Relaxed structures from a DFT study of NF3 adsorbed on bare Cu(111)

They can include metastable forms and reference structures, such as a clean host or a free molecule. Learned potentials proposed many of the starting structures, and made any amorphous part.

A slab (Cu64F3N), relaxed in r2SCAN+rVV10 with the first 32 atoms held:
68
Lattice="10.07 0 0 -5.035 8.7209 0 0 0 23" pbc="T T F"
Cu 0 1.454 5
Cu 2.518 1.454 5
Cu 5.035 1.454 5
Cu 7.553 1.454 5
Cu -1.259 3.634 5
Cu 1.259 3.634 5
Cu 3.776 3.634 5
Cu 6.294 3.634 5
Cu -2.518 5.814 5
Cu 0 5.814 5
Cu 2.518 5.814 5
Cu 5.035 5.814 5
Cu -3.776 7.994 5
Cu -1.259 7.994 5
Cu 1.259 7.994 5
Cu 3.776 7.994 5
Cu 1.259 0.727 7.056
Cu 3.776 0.727 7.056
Cu 6.294 0.727 7.056
Cu 8.811 0.727 7.056
Cu 0 2.907 7.056
Cu 2.518 2.907 7.056
Cu 5.035 2.907 7.056
Cu 7.553 2.907 7.056
Cu -1.259 5.087 7.056
Cu 1.259 5.087 7.056
Cu 3.776 5.087 7.056
Cu 6.294 5.087 7.056
Cu -2.518 7.267 7.056
Cu 0 7.267 7.056
Cu 2.518 7.267 7.056
Cu 5.035 7.267 7.056
Cu 2.48 0.022 9.095
Cu 5 0.022 9.093
Cu 7.515 0.021 9.096
Cu 10.031 0.021 9.093
Cu 1.222 2.201 9.097
Cu 3.739 2.201 9.099
Cu 6.257 2.2 9.094
Cu 8.774 2.2 9.093
Cu -0.036 4.381 9.094
Cu 2.481 4.382 9.097
Cu 4.997 4.381 9.095
Cu 7.515 4.389 9.109
Cu -1.302 6.559 9.109
Cu 1.223 6.563 9.093
Cu 3.738 6.563 9.093
Cu 6.262 6.559 9.11
Cu -0.047 1.48 11.128
Cu 2.47 1.482 11.129
Cu 4.989 1.48 11.129
Cu 7.506 1.479 11.126
Cu -1.298 3.651 11.116
Cu 1.214 3.66 11.128
Cu 3.727 3.66 11.13
Cu 6.24 3.653 11.117
Cu -0.036 5.839 11.117
Cu 2.471 5.842 11.128
Cu 4.976 5.839 11.117
Cu -3.827 8.032 11.118
Cu -1.302 8.031 11.116
Cu 1.213 8.021 11.126
Cu 3.729 8.021 11.125
Cu -2.564 5.841 11.181
N -2.565 5.84 13.654
F 7.223 4.635 14.26
F -1.38 6.199 14.261
F -3.469 6.687 14.259

A slab (Cu64F3N), relaxed in r2SCAN+rVV10 with the first 32 atoms held:
68
Lattice="10.07 0 0 -5.035 8.7209 0 0 0 23" pbc="T T F"
Cu 0 1.454 5
Cu 2.518 1.454 5
Cu 5.035 1.454 5
Cu 7.553 1.454 5
Cu -1.259 3.634 5
Cu 1.259 3.634 5
Cu 3.776 3.634 5
Cu 6.294 3.634 5
Cu -2.518 5.814 5
Cu 0 5.814 5
Cu 2.518 5.814 5
Cu 5.035 5.814 5
Cu -3.776 7.994 5
Cu -1.259 7.994 5
Cu 1.259 7.994 5
Cu 3.776 7.994 5
Cu 1.259 0.727 7.056
Cu 3.776 0.727 7.056
Cu 6.294 0.727 7.056
Cu 8.811 0.727 7.056
Cu 0 2.907 7.056
Cu 2.518 2.907 7.056
Cu 5.035 2.907 7.056
Cu 7.553 2.907 7.056
Cu -1.259 5.087 7.056
Cu 1.259 5.087 7.056
Cu 3.776 5.087 7.056
Cu 6.294 5.087 7.056
Cu -2.518 7.267 7.056
Cu 0 7.267 7.056
Cu 2.518 7.267 7.056
Cu 5.035 7.267 7.056
Cu 2.48 0.02 9.093
Cu 4.998 0.021 9.097
Cu 7.516 0.021 9.098
Cu 10.033 0.019 9.094
Cu 1.221 2.208 9.109
Cu 3.74 2.201 9.094
Cu 6.257 2.202 9.097
Cu 8.773 2.201 9.095
Cu -0.031 4.378 9.11
Cu 2.474 4.379 9.109
Cu 4.999 4.383 9.093
Cu 7.514 4.383 9.093
Cu -1.298 6.562 9.093
Cu 1.222 6.563 9.095
Cu 3.741 6.563 9.094
Cu 6.257 6.562 9.097
Cu -0.053 1.472 11.116
Cu 2.477 1.471 11.117
Cu 4.99 1.479 11.127
Cu 7.504 1.48 11.128
Cu -1.317 3.66 11.117
Cu 3.741 3.66 11.117
Cu 6.247 3.661 11.128
Cu -2.565 5.841 11.126
Cu 4.989 5.841 11.127
Cu -0.052 5.851 11.117
Cu 2.475 5.85 11.117
Cu -3.823 8.02 11.127
Cu -1.306 8.021 11.128
Cu 1.211 8.023 11.128
Cu 3.73 8.021 11.129
Cu 1.212 3.661 11.181
N 1.215 3.659 13.659
F 2.254 2.986 14.265
F 0.112 3.094 14.264
F 1.277 4.895 14.265

A slab (Cu64F3N), relaxed in r2SCAN+rVV10 with the first 32 atoms held:
68
Lattice="10.07 0 0 -5.035 8.7209 0 0 0 23" pbc="T T F"
Cu 0 1.454 5
Cu 2.518 1.454 5
Cu 5.035 1.454 5
Cu 7.553 1.454 5
Cu -1.259 3.634 5
Cu 1.259 3.634 5
Cu 3.776 3.634 5
Cu 6.294 3.634 5
Cu -2.518 5.814 5
Cu 0 5.814 5
Cu 2.518 5.814 5
Cu 5.035 5.814 5
Cu -3.776 7.994 5
Cu -1.259 7.994 5
Cu 1.259 7.994 5
Cu 3.776 7.994 5
Cu 1.259 0.727 7.056
Cu 3.776 0.727 7.056
Cu 6.294 0.727 7.056
Cu 8.811 0.727 7.056
Cu 0 2.907 7.056
Cu 2.518 2.907 7.056
Cu 5.035 2.907 7.056
Cu 7.553 2.907 7.056
Cu -1.259 5.087 7.056
Cu 1.259 5.087 7.056
Cu 3.776 5.087 7.056
Cu 6.294 5.087 7.056
Cu -2.518 7.267 7.056
Cu 0 7.267 7.056
Cu 2.518 7.267 7.056
Cu 5.035 7.267 7.056
Cu 2.492 0.032 9.132
Cu 7.521 0.003 9.103
Cu 10.065 0.003 9.1
Cu 1.254 2.19 9.114
Cu 3.737 2.193 9.113
Cu 6.273 2.195 9.078
Cu 8.795 2.189 9.075
Cu -0.01 4.371 9.121
Cu 2.496 4.372 9.127
Cu 5.001 4.361 9.108
Cu 7.526 4.377 9.069
Cu 1.243 6.54 9.115
Cu 3.743 6.541 9.104
Cu -3.793 6.568 9.084
Cu -1.273 6.558 9.109
Cu -0.024 8.718 9.118
Cu -0.075 1.458 11.091
Cu 5.052 1.484 11.085
Cu 7.531 1.475 11.116
Cu -1.332 3.639 11.106
Cu 6.296 3.649 11.112
Cu -2.559 5.796 11.094
Cu 5.035 5.836 11.098
Cu -1.26 8.002 11.134
Cu 3.765 8.018 11.098
Cu 2.485 1.453 11.238
Cu 1.115 3.648 11.185
Cu 3.864 3.693 11.214
Cu -0.08 5.803 11.161
Cu 2.546 5.821 11.166
Cu -3.844 7.979 11.167
Cu 1.261 8.049 11.167
N 2.489 3.045 12.298
F 1.199 6.556 12.571
F -2.519 8.482 12.621
F 2.473 2.957 13.702

A slab (Cu64F3N), relaxed in rev-vdW-DF2 with the first 32 atoms held:
68
Lattice="10.204 0 0 -5.102 8.8369 0 0 0 23.3059" pbc="T T F"
Cu 0 1.473 5.066
Cu 2.551 1.473 5.066
Cu 5.102 1.473 5.066
Cu 7.653 1.473 5.066
Cu -1.276 3.682 5.066
Cu 1.276 3.682 5.066
Cu 3.826 3.682 5.066
Cu 6.378 3.682 5.066
Cu -2.551 5.891 5.066
Cu 0 5.891 5.066
Cu 2.551 5.891 5.066
Cu 5.102 5.891 5.066
Cu -3.826 8.1 5.066
Cu -1.276 8.1 5.066
Cu 1.276 8.1 5.066
Cu 3.826 8.1 5.066
Cu 1.276 0.737 7.15
Cu 3.826 0.737 7.15
Cu 6.378 0.737 7.15
Cu 8.928 0.737 7.15
Cu 0 2.946 7.15
Cu 2.551 2.946 7.15
Cu 5.102 2.946 7.15
Cu 7.653 2.946 7.15
Cu -1.276 5.155 7.15
Cu 1.276 5.155 7.15
Cu 3.826 5.155 7.15
Cu 6.378 5.155 7.15
Cu -2.551 7.364 7.15
Cu 0 7.364 7.15
Cu 2.552 7.364 7.15
Cu 5.102 7.364 7.15
Cu 2.517 0.019 9.214
Cu 5.069 0.02 9.215
Cu 7.621 0.02 9.215
Cu 10.171 0.019 9.216
Cu 1.242 2.228 9.215
Cu 3.793 2.228 9.217
Cu 6.344 2.228 9.217
Cu 8.895 2.227 9.215
Cu -0.033 4.439 9.219
Cu 2.518 4.437 9.215
Cu 5.069 4.438 9.216
Cu 7.619 4.437 9.215
Cu -1.308 6.646 9.219
Cu 1.241 6.646 9.219
Cu 3.794 6.647 9.214
Cu 6.343 6.647 9.215
Cu -0.04 1.496 11.276
Cu 2.511 1.496 11.277
Cu 5.062 1.496 11.277
Cu 7.613 1.496 11.277
Cu -1.317 3.703 11.271
Cu 1.238 3.702 11.272
Cu 3.787 3.705 11.277
Cu 6.337 3.705 11.277
Cu -2.595 5.914 11.272
Cu -0.04 5.914 11.286
Cu 2.514 5.914 11.271
Cu 5.062 5.915 11.277
Cu -3.867 8.124 11.276
Cu -1.317 8.127 11.271
Cu 1.237 8.126 11.272
Cu 3.787 8.123 11.276
N -0.04 5.906 14.244
F 0.549 4.798 14.86
F -1.294 5.947 14.861
F 0.623 6.969 14.867

A slab (Cu64F3N), relaxed in vdW-DF2 with the first 32 atoms held:
68
Lattice="10.6168 0 0 -5.3084 9.1944 0 0 0 24.2489" pbc="T T F"
Cu 0 1.533 5.271
Cu 2.655 1.533 5.271
Cu 5.308 1.533 5.271
Cu 7.963 1.533 5.271
Cu -1.327 3.831 5.271
Cu 1.327 3.831 5.271
Cu 3.981 3.831 5.271
Cu 6.636 3.831 5.271
Cu -2.655 6.13 5.271
Cu 0 6.13 5.271
Cu 2.655 6.13 5.271
Cu 5.308 6.13 5.271
Cu -3.981 8.428 5.271
Cu -1.327 8.428 5.271
Cu 1.327 8.428 5.271
Cu 3.981 8.428 5.271
Cu 1.327 0.766 7.439
Cu 3.981 0.766 7.439
Cu 6.636 0.766 7.439
Cu 9.289 0.766 7.439
Cu 0 3.065 7.439
Cu 2.655 3.065 7.439
Cu 5.308 3.065 7.439
Cu 7.963 3.065 7.439
Cu -1.327 5.363 7.439
Cu 1.327 5.363 7.439
Cu 3.981 5.363 7.439
Cu 6.636 5.363 7.439
Cu -2.655 7.662 7.439
Cu 0 7.662 7.439
Cu 2.655 7.662 7.439
Cu 5.308 7.662 7.439
Cu 2.631 0.014 9.587
Cu 5.286 0.014 9.587
Cu 7.941 0.014 9.587
Cu 10.594 0.013 9.588
Cu 1.305 2.311 9.587
Cu 3.959 2.312 9.589
Cu 6.613 2.312 9.589
Cu 9.267 2.31 9.587
Cu -0.022 4.61 9.588
Cu 2.632 4.61 9.587
Cu 5.286 4.61 9.589
Cu 7.939 4.61 9.587
Cu -1.35 6.909 9.588
Cu 1.305 6.909 9.587
Cu 3.96 6.909 9.587
Cu 6.612 6.909 9.587
Cu -0.022 1.545 11.742
Cu 2.631 1.545 11.743
Cu 5.286 1.545 11.743
Cu 7.94 1.545 11.742
Cu -1.351 3.842 11.737
Cu 1.306 3.842 11.739
Cu 3.959 3.844 11.743
Cu 6.613 3.844 11.743
Cu -2.679 6.142 11.739
Cu -0.022 6.143 11.737
Cu 2.634 6.142 11.737
Cu 5.286 6.143 11.743
Cu -4.004 8.441 11.742
Cu -1.351 8.444 11.737
Cu 1.306 8.443 11.739
Cu 3.959 8.441 11.742
N -0.022 6.157 14.865
F 0.656 5.069 15.51
F -1.306 6.12 15.504
F 0.585 7.294 15.496

A slab (Cu64F3N), relaxed in rev-vdW-DF2 with the first 32 atoms held:
68
Lattice="10.204 0 0 -5.102 8.8369 0 0 0 23.3059" pbc="T T F"
Cu 0 1.473 5.066
Cu 2.551 1.473 5.066
Cu 5.102 1.473 5.066
Cu 7.653 1.473 5.066
Cu -1.276 3.682 5.066
Cu 1.276 3.682 5.066
Cu 3.826 3.682 5.066
Cu 6.378 3.682 5.066
Cu -2.551 5.891 5.066
Cu 0 5.891 5.066
Cu 2.551 5.891 5.066
Cu 5.102 5.891 5.066
Cu -3.826 8.1 5.066
Cu -1.276 8.1 5.066
Cu 1.276 8.1 5.066
Cu 3.826 8.1 5.066
Cu 1.276 0.737 7.15
Cu 3.826 0.737 7.15
Cu 6.378 0.737 7.15
Cu 8.928 0.737 7.15
Cu 0 2.946 7.15
Cu 2.551 2.946 7.15
Cu 5.102 2.946 7.15
Cu 7.653 2.946 7.15
Cu -1.276 5.155 7.15
Cu 1.276 5.155 7.15
Cu 3.826 5.155 7.15
Cu 6.378 5.155 7.15
Cu -2.551 7.364 7.15
Cu 0 7.364 7.15
Cu 2.552 7.364 7.15
Cu 5.102 7.364 7.15
Cu 5.09 0.001 9.21
Cu 7.629 0.007 9.245
Cu 10.191 0.007 9.233
Cu 1.236 2.213 9.217
Cu 3.815 2.217 9.189
Cu 6.38 2.209 9.219
Cu 8.916 2.205 9.207
Cu -0.015 4.447 9.234
Cu 2.532 4.426 9.193
Cu 5.084 4.442 9.218
Cu 7.637 4.441 9.216
Cu 1.247 6.644 9.216
Cu 3.818 6.65 9.24
Cu 6.367 6.638 9.226
Cu -2.558 8.836 9.244
Cu -1.289 6.642 9.252
Cu 2.537 1.527 11.249
Cu 5.075 1.528 11.244
Cu -1.301 3.681 11.231
Cu 6.346 3.677 11.245
Cu 2.528 5.866 11.239
Cu 0.032 1.529 11.304
Cu 7.598 1.533 11.297
Cu 1.273 3.684 11.257
Cu 3.798 3.687 11.261
Cu -2.558 5.849 11.295
Cu 5.053 5.849 11.313
Cu 3.793 8.047 11.285
Cu -3.822 8.154 11.28
Cu -1.332 8.196 11.339
Cu 1.298 8.155 11.314
Cu -0.024 5.794 11.37
N -0.021 7.364 12.429
F 8.966 0.689 12.703
F 6.325 6.7 12.734
F -0.007 7.401 13.856

A slab (Cu64F3N), relaxed in vdW-DF2 with the first 32 atoms held:
68
Lattice="10.6168 0 0 -5.3084 9.1944 0 0 0 24.2489" pbc="T T F"
Cu 0 1.533 5.271
Cu 2.655 1.533 5.271
Cu 5.308 1.533 5.271
Cu 7.963 1.533 5.271
Cu -1.327 3.831 5.271
Cu 1.327 3.831 5.271
Cu 3.981 3.831 5.271
Cu 6.636 3.831 5.271
Cu -2.655 6.13 5.271
Cu 0 6.13 5.271
Cu 2.655 6.13 5.271
Cu 5.308 6.13 5.271
Cu -3.981 8.428 5.271
Cu -1.327 8.428 5.271
Cu 1.327 8.428 5.271
Cu 3.981 8.428 5.271
Cu 1.327 0.766 7.439
Cu 3.981 0.766 7.439
Cu 6.636 0.766 7.439
Cu 9.289 0.766 7.439
Cu 0 3.065 7.439
Cu 2.655 3.065 7.439
Cu 5.308 3.065 7.439
Cu 7.963 3.065 7.439
Cu -1.327 5.363 7.439
Cu 1.327 5.363 7.439
Cu 3.981 5.363 7.439
Cu 6.636 5.363 7.439
Cu -2.655 7.662 7.439
Cu 0 7.662 7.439
Cu 2.655 7.662 7.439
Cu 5.308 7.662 7.439
Cu 3.986 2.304 9.543
Cu 2.644 4.596 9.549
Cu 1.289 2.296 9.578
Cu 6.659 2.288 9.582
Cu 9.291 2.279 9.578
Cu -2.658 4.618 9.581
Cu -0.003 4.634 9.616
Cu 5.306 4.62 9.582
Cu -3.977 6.902 9.605
Cu -1.326 6.908 9.639
Cu 1.305 6.909 9.59
Cu 3.989 6.914 9.611
Cu -2.639 9.184 9.624
Cu 0.003 9.185 9.582
Cu 2.644 9.193 9.632
Cu 5.305 9.192 9.613
Cu 2.661 1.605 11.697
Cu 5.292 1.611 11.686
Cu -1.342 3.809 11.677
Cu 1.353 3.826 11.71
Cu 3.961 3.827 11.716
Cu 6.608 3.816 11.695
Cu -2.634 6.031 11.747
Cu 2.644 6.075 11.677
Cu 3.951 8.301 11.746
Cu -3.943 8.53 11.734
Cu 0.09 1.62 11.771
Cu 7.886 1.617 11.766
Cu 5.24 6.038 11.785
Cu 1.392 8.513 11.79
Cu -1.397 8.582 11.848
Cu -0.022 5.947 11.909
N -0.005 7.648 12.823
F 9.359 0.7 13.099
F -4.013 6.975 13.139
F 0.017 7.717 14.32
